Relaxed surfaces of NiBe3 (Pmma)

Miller indices refer to the conventional cell with roughly a = 7.3 Å, b = 4.5 Å, c = 4.1 Å. A slab's termination, or an adsorbate's site, needn't be the most stable one. Unless it was free, the lattice is the bulk crystal's, which may come from another functional.

A (100) slab (12 Be and 4 Ni atoms), relaxed in RPBE with the first 8 atoms held:
16
Lattice="4.1171 0 0 0 4.5251 0 0 0 19.5697" pbc="T T F"
Be 2.826 0 5.699
Be 0.824 1.158 5.706
Be 0.824 3.367 5.706
Ni 2.878 2.263 5.836
Ni 0 0 7.603
Be 2.059 1.122 7.603
Be 0 2.263 7.603
Be 2.059 3.403 7.603
Be 1.346 0 9.422
Be 3.352 1.147 9.448
Be 3.352 3.378 9.448
Ni 1.258 2.263 9.505
Ni 0.056 0 11.185
Be 2.108 1.1 11.335
Be 2.108 3.425 11.335
Be 4.088 2.263 11.375

A (100) slab (12 Be and 4 Ni atoms), relaxed in RPBE with the first 8 atoms held:
16
Lattice="4.1171 0 0 0 4.5251 0 0 0 19.5697" pbc="T T F"
Be 2.076 1.105 5.727
Be 4.075 2.263 5.698
Be 2.076 3.42 5.727
Ni 0.019 0 5.849
Be 1.293 0 7.603
Be 3.329 1.139 7.603
Ni 1.253 2.263 7.603
Be 3.329 3.386 7.603
Be 2.034 1.117 9.431
Be 2.034 3.409 9.431
Ni 4.066 0 9.525
Be 0.021 2.263 9.453
Ni 2.861 2.263 11.197
Be 2.783 0 11.378
Be 0.81 1.161 11.36
Be 0.81 3.364 11.36

A (100) slab with H added as an adsorbate (24 Be, 1 H and 8 Ni atoms), relaxed in RPBE with the first 16 atoms held:
33
Lattice="4.1171 4.5251 0 -4.1171 4.5251 0 0 0 19.5697" pbc="T T F"
Be 0.824 1.158 5.706
Be 0.824 3.367 5.706
Be -1.291 4.525 5.699
Be 2.826 4.525 5.699
Be 0.824 5.683 5.706
Be 0.824 7.892 5.706
Ni -1.239 2.263 5.836
Ni -1.239 6.788 5.836
Ni 0 0 7.603
Be 0 2.263 7.603
Be -2.059 3.403 7.603
Be 2.059 3.403 7.603
Ni 0 4.525 7.603
Be -2.059 5.647 7.603
Be 2.059 5.647 7.603
Be 0 6.788 7.603
Be -2.787 4.525 9.384
Be 1.339 4.525 9.396
Be -0.753 1.136 9.459
Ni 1.269 2.26 9.533
Be -0.773 3.385 9.453
Be -0.773 5.665 9.453
Ni 1.269 6.791 9.533
Be -0.753 7.915 9.459
Ni -4.025 4.525 11.228
Ni 0.098 4.525 11.17
Be -1.976 3.428 11.349
Be 2.122 3.433 11.328
Be -1.976 5.622 11.349
Be 2.122 5.617 11.328
Be -0.046 2.281 11.358
Be -0.046 6.77 11.358
H -2.71 4.525 12.255

A (100) slab with H added as an adsorbate (24 Be, 1 H and 8 Ni atoms), relaxed in RPBE with the first 16 atoms held:
33
Lattice="4.1171 4.5251 0 -4.1171 4.5251 0 0 0 19.5697" pbc="T T F"
Be -0.042 2.263 5.698
Be -2.041 3.42 5.727
Be 2.076 3.42 5.727
Be -2.041 5.63 5.727
Be 2.076 5.63 5.727
Be -0.042 6.788 5.698
Ni -4.098 4.525 5.849
Ni 0.019 4.525 5.849
Be -0.788 1.139 7.603
Ni 1.253 2.263 7.603
Be -0.788 3.386 7.603
Be -2.824 4.525 7.603
Be 1.293 4.525 7.603
Be -0.788 5.664 7.603
Ni 1.253 6.788 7.603
Be -0.788 7.911 7.603
Be 0.018 2.263 9.429
Be -2.108 3.403 9.439
Be 2.038 3.405 9.435
Be -2.079 5.645 9.435
Be 2.009 5.648 9.439
Be 0.006 6.788 9.411
Ni -0.058 4.526 9.566
Ni 4.06 4.524 9.566
Ni -1.229 2.263 11.171
Ni -1.235 6.788 11.223
Be 0.807 1.165 11.355
Be 0.807 3.36 11.355
Be -1.376 4.507 11.371
Be 2.741 4.543 11.371
Be 0.823 5.694 11.391
Be 0.823 7.882 11.391
H 0.041 6.788 12.282

A (100) slab with H added as an adsorbate (24 Be, 1 H and 8 Ni atoms), relaxed in RPBE with the first 16 atoms held:
33
Lattice="4.1171 4.5251 0 -4.1171 4.5251 0 0 0 19.5697" pbc="T T F"
Be -0.042 2.263 5.698
Be -2.041 3.42 5.727
Be 2.076 3.42 5.727
Be -2.041 5.63 5.727
Be 2.076 5.63 5.727
Be -0.042 6.788 5.698
Ni -4.098 4.525 5.849
Ni 0.019 4.525 5.849
Be -0.788 1.139 7.603
Ni 1.253 2.263 7.603
Be -0.788 3.386 7.603
Be -2.824 4.525 7.603
Be 1.293 4.525 7.603
Be -0.788 5.664 7.603
Ni 1.253 6.788 7.603
Be -0.788 7.911 7.603
Be 0.031 2.256 9.436
Be -2.084 3.411 9.444
Be 2.027 3.417 9.421
Be -2.084 5.639 9.444
Be 2.027 5.633 9.421
Be 0.031 6.794 9.436
Ni 4.065 4.525 9.549
Ni -0.058 4.525 9.562
Ni -1.211 2.226 11.168
Ni -1.211 6.822 11.168
Be 0.843 1.139 11.384
Be 0.817 3.352 11.364
Be -1.334 4.524 11.416
Be 2.755 4.524 11.361
Be 0.818 5.696 11.364
Be 0.842 7.909 11.384
H -2.649 4.524 12.28
